Relaxed surfaces of VRh2Be (Fm-3m)

Miller indices refer to the conventional cell with roughly a = 5.8 Å. A slab's termination, or an adsorbate's site, needn't be the most stable one. Unless it was free, the lattice is the bulk crystal's, which may come from another functional.

A (110) slab (5 Be, 10 Rh and 5 V atoms, net moment 2.6 μB), relaxed in r2SCAN:
20
Lattice="4.1081 0 0 0 5.8097 0 0 0 22.7762" pbc="T T F"
V 0 0 7.215
Be 0 2.905 7.322
Rh 2.054 1.462 7.401
Rh 2.054 4.348 7.401
Be 2.054 0 9.298
V 2.054 2.905 9.276
Rh 0 1.457 9.376
Rh 0 4.352 9.376
V 0 0 11.388
Rh 2.054 1.442 11.388
Be 0 2.905 11.388
Rh 2.054 4.368 11.388
Rh 0 1.457 13.401
Rh 0 4.352 13.401
Be 2.054 0 13.478
V 2.054 2.905 13.5
Rh 2.054 1.462 15.375
Rh 2.054 4.348 15.375
Be 0 2.905 15.454
V 0 0 15.562

A (110) slab with C added as an adsorbate (10 Be, 1 C, 20 Rh and 10 V atoms, net moment 2.8 μB), relaxed in r2SCAN with the first 24 atoms held:
41
Lattice="4.1081 5.8097 0 -4.1081 5.8097 0 0 0 22.7762" pbc="T T F"
V 0 0 5.965
V 0 5.81 5.965
Be 0 2.905 6.072
Be 0 8.715 6.072
Rh -2.054 4.348 6.151
Rh 2.054 4.348 6.151
Rh -2.054 7.272 6.151
Rh 2.054 7.272 6.151
V -2.054 2.905 8.026
V 2.054 2.905 8.026
Be -2.054 5.81 8.048
Be 2.054 5.81 8.048
Rh 0 1.457 8.126
Rh 0 4.352 8.126
Rh 0 7.267 8.126
Rh 0 10.162 8.126
V 0 0 10.138
Be 0 2.905 10.138
Rh -2.054 4.368 10.138
Rh 2.054 4.368 10.138
V 0 5.81 10.138
Rh -2.054 7.252 10.138
Rh 2.054 7.252 10.138
Be 0 8.715 10.138
Rh 0 10.16 12.139
Rh 0 1.414 12.196
V -2.053 2.912 12.212
V 2.053 2.912 12.212
Rh 0 4.353 12.151
Be -2.035 5.826 12.226
Be 2.035 5.826 12.226
Rh 0 7.262 12.166
Rh -2.034 4.37 14.104
Rh 2.034 4.37 14.104
Rh -2.101 7.334 14.125
Rh 2.101 7.334 14.125
Be 0 8.633 14.18
V 0 5.876 14.341
Be 0 3.189 14.432
V 0 11.27 14.431
C 0 1.471 14.682

A (110) slab (10 Be, 20 Rh and 10 V atoms, net moment 5.3 μB), relaxed in r2SCAN with the first 24 atoms held:
40
Lattice="4.1081 5.8097 0 -4.1081 5.8097 0 0 0 22.7762" pbc="T T F"
V 0 0 5.965
V 0 5.81 5.965
Be 0 2.905 6.072
Be 0 8.715 6.072
Rh -2.054 4.348 6.151
Rh 2.054 4.348 6.151
Rh -2.054 7.272 6.151
Rh 2.054 7.272 6.151
V -2.054 2.905 8.026
V 2.054 2.905 8.026
Be -2.054 5.81 8.048
Be 2.054 5.81 8.048
Rh 0 1.457 8.126
Rh 0 4.352 8.126
Rh 0 7.267 8.126
Rh 0 10.162 8.126
V 0 0 10.138
Be 0 2.905 10.138
Rh -2.054 4.368 10.138
Rh 2.054 4.368 10.138
V 0 5.81 10.138
Rh -2.054 7.252 10.138
Rh 2.054 7.252 10.138
Be 0 8.715 10.138
Rh 0 10.163 12.149
Rh 0 1.463 12.15
V -2.054 2.907 12.25
V 2.054 2.907 12.25
Rh 0 4.357 12.151
Be -2.055 5.813 12.228
Be 2.055 5.813 12.228
Rh 0 7.271 12.152
Rh -2.055 4.353 14.125
Rh 2.055 4.353 14.125
Rh -2.056 7.274 14.128
Rh 2.056 7.274 14.128
Be 0 2.909 14.203
Be 0 8.717 14.204
V 0 0.001 14.307
V 0 5.81 14.313

A (110) slab with CH3 added as an adsorbate (10 Be, 1 C, 3 H, 20 Rh and 10 V atoms, net moment 3.1 μB), relaxed in r2SCAN with the first 24 atoms held:
44
Lattice="4.1081 5.8097 0 -4.1081 5.8097 0 0 0 22.7762" pbc="T T F"
V 0 0 5.965
V 0 5.81 5.965
Be 0 2.905 6.072
Be 0 8.715 6.072
Rh -2.054 4.348 6.151
Rh 2.054 4.348 6.151
Rh -2.054 7.272 6.151
Rh 2.054 7.272 6.151
V -2.054 2.905 8.026
V 2.054 2.905 8.026
Be -2.054 5.81 8.048
Be 2.054 5.81 8.048
Rh 0 1.457 8.126
Rh 0 4.352 8.126
Rh 0 7.267 8.126
Rh 0 10.162 8.126
V 0 0 10.138
Be 0 2.905 10.138
Rh -2.054 4.368 10.138
Rh 2.054 4.368 10.138
V 0 5.81 10.138
Rh -2.054 7.252 10.138
Rh 2.054 7.252 10.138
Be 0 8.715 10.138
Rh 0.013 1.451 12.161
V -2.045 2.911 12.249
Rh -0.004 4.352 12.15
Be -2.053 5.809 12.217
Be 2.058 5.81 12.208
Rh -0.005 7.269 12.151
Rh 0.011 10.169 12.16
V -2.045 8.711 12.251
Rh -2.062 4.377 14.126
Rh 2.065 4.363 14.109
Rh -2.058 7.235 14.129
Rh 2.064 7.257 14.109
Be -0.014 2.919 14.158
Be -0.017 8.698 14.161
V 0.039 5.809 14.323
V 4.06 5.811 14.374
C -2.857 5.828 16.035
H -2.368 4.939 16.458
H -3.893 5.835 16.463
H -2.362 6.716 16.454

A (111) slab (8 Be, 16 Rh and 8 V atoms, net moment 4.1 μB), relaxed in r2SCAN:
32
Lattice="4.1081 0 0 0 7.1154 0 0 0 27.977" pbc="T T F"
Be 0 2.337 7.632
Rh 2.054 1.246 8.34
Rh 0 4.632 8.336
V 2.054 3.552 8.821
V 0 7.097 8.855
Rh 2.054 5.949 9.824
Rh 0 2.354 9.952
Be 0 4.752 10.648
Be 2.054 1.178 10.661
Rh 2.054 3.561 11.499
Rh 0 7.11 11.52
V 0 2.376 12.336
V 2.054 5.924 12.253
Rh 2.054 1.184 13.154
Rh 0 4.743 13.166
Be 2.054 3.569 13.981
Be 0 7.104 13.996
Rh 0 2.373 14.823
Rh 2.054 5.93 14.811
V 2.054 1.182 15.641
V 0 4.749 15.724
Rh 2.054 3.563 16.457
Rh 0 7.112 16.478
Be 0 2.379 17.316
Be 2.054 5.921 17.329
Rh 2.054 1.204 18.025
Rh 0 4.724 18.153
V 2.054 3.577 19.122
V 0 0.005 19.156
Rh 0 2.312 19.637
Rh 2.054 6.041 19.641
Be 2.054 1.22 20.345

A (331) slab (16 Be, 32 Rh and 16 V atoms, net moment 8.5 μB), relaxed in r2SCAN:
64
Lattice="4.1081 0 0 0 17.9068 0 0 0 25.2228" pbc="T T F"
Be 0 2.64 7.576
Rh 2.054 1.344 7.849
Rh 0 10.276 7.813
V 0 17.787 7.943
V 2.054 8.819 7.981
Rh 0 7.401 8.393
Rh 2.054 16.4 8.427
Be 2.054 6.028 8.654
Be 0 15.01 8.681
V 2.054 3.337 9.069
Rh 0 4.594 9.062
V 0 12.269 9.135
Rh 2.054 13.632 9.084
Rh 2.054 10.833 9.617
Rh 0 1.803 9.709
Be 0 9.381 9.906
Be 2.054 0.396 9.957
Rh 2.054 7.985 10.335
Rh 0 16.922 10.355
V 0 6.58 10.56
V 2.054 15.499 10.595
Rh 2.054 5.193 10.981
Rh 0 14.13 11.032
Be 0 3.759 11.283
Be 2.054 12.723 11.28
Rh 2.054 2.361 11.593
Rh 0 11.316 11.6
V 2.054 9.934 11.882
V 0 0.949 11.97
Rh 0 8.497 12.246
Rh 2.054 17.446 12.278
Be 2.054 7.071 12.605
Be 0 16.019 12.618
Rh 0 5.644 12.944
Rh 2.054 14.594 12.977
V 2.054 4.234 13.252
V 0 13.157 13.341
Rh 0 2.822 13.63
Rh 2.054 11.774 13.623
Be 2.054 1.425 13.94
Be 0 10.368 13.943
Rh 2.054 8.96 14.19
Rh 0 17.898 14.242
V 0 7.591 14.628
V 2.054 16.51 14.663
Rh 2.054 6.169 14.867
Rh 0 15.106 14.888
Be 0 4.788 15.266
Be 2.054 13.709 15.317
Rh 2.054 3.38 15.513
Rh 0 12.257 15.605
Rh 0 9.458 16.139
V 2.054 10.822 16.088
Rh 2.054 0.589 16.161
V 0 1.847 16.153
Be 2.054 8.081 16.541
Be 0 17.062 16.569
Rh 0 6.69 16.795
Rh 2.054 15.689 16.829
V 0 14.272 17.241
V 2.054 5.303 17.28
Rh 0 3.84 17.373
Rh 2.054 12.814 17.409
Be 2.054 2.544 17.647

A (311) slab (12 Be, 24 Rh and 12 V atoms, net moment 9.1 μB), relaxed in r2SCAN:
48
Lattice="7.1154 0 0 2.3718 7.8664 0 0 0 25.0702" pbc="T T F"
V 2.665 7.783 7.34
Rh 4.908 0.675 7.933
Rh 6.064 4.592 7.995
Be 2.528 1.413 8.334
Be 3.726 5.283 8.331
Rh 7.336 2.082 8.626
Rh 8.538 6.009 8.615
V 4.795 2.836 8.906
V 6.027 6.768 8.869
Rh 2.514 3.534 9.496
Rh 3.744 7.451 9.545
Be 6.049 0.32 9.882
Be 7.212 4.264 9.937
Rh 3.605 1.044 10.411
Rh 4.794 5.002 10.424
V 1.189 1.799 10.707
V 2.363 5.713 10.711
Rh 5.939 2.504 11.234
Rh 7.119 6.43 11.225
Be 3.556 3.22 11.628
Be 4.766 7.141 11.717
Rh 0.014 0.003 12.088
Rh 1.187 3.927 12.098
V 4.749 0.718 12.527
V 5.924 4.645 12.543
Rh 2.371 1.436 12.973
Rh 3.544 5.361 12.982
Be 7.117 2.143 13.442
Be 8.279 6.089 13.353
Rh 4.734 2.859 13.836
Rh 5.926 6.799 13.846
V 2.369 3.565 14.363
V 3.566 7.517 14.359
Rh 5.879 0.361 14.647
Rh 7.068 4.319 14.659
Be 3.461 1.099 15.134
Be 4.625 5.044 15.188
Rh 2.186 5.779 15.525
Rh 1.044 1.829 15.574
V 5.878 2.528 16.164
V 7.018 6.462 16.202
Rh 3.338 3.281 16.444
Rh 4.507 7.221 16.455
Be 6.947 0.08 16.74
Be 8.145 3.95 16.737
Rh 4.609 0.771 17.075
Rh 5.766 4.688 17.137
V 3.265 5.447 17.73

A (211) slab (9 Be, 18 Rh and 9 V atoms, net moment 2.4 μB), relaxed in r2SCAN:
36
Lattice="4.1081 0 0 0 10.0628 0 0 0 24.0473" pbc="T T F"
V 0 0.277 7.317
Rh 0 2.8 7.437
Be 0 5.212 7.482
Rh 0 7.643 7.517
V 2.054 6.789 8.339
Be 2.054 1.832 8.407
Rh 2.054 9.41 8.42
Rh 2.054 4.397 8.515
V 0 3.371 9.572
Rh 0 0.867 9.74
Rh 0 5.921 9.741
Be 0 8.434 9.665
Be 2.054 5.036 10.809
Rh 2.054 7.569 10.838
V 2.054 10.055 10.803
Rh 2.054 2.533 10.855
Be 0 1.677 12.024
Rh 0 4.203 12.028
V 0 6.709 12.024
Rh 0 9.214 12.019
Rh 2.054 0.821 13.193
V 2.054 3.362 13.244
Rh 2.054 5.848 13.209
Be 2.054 8.381 13.239
Rh 0 2.487 14.307
Rh 0 7.496 14.306
Be 0 4.983 14.382
V 0 10.046 14.476
Rh 2.054 9.02 15.533
Be 2.054 1.522 15.64
Rh 2.054 4.007 15.627
V 2.054 6.628 15.708
Rh 0 5.774 16.53
Rh 0 0.554 16.61
Be 0 8.205 16.565
V 0 3.078 16.73
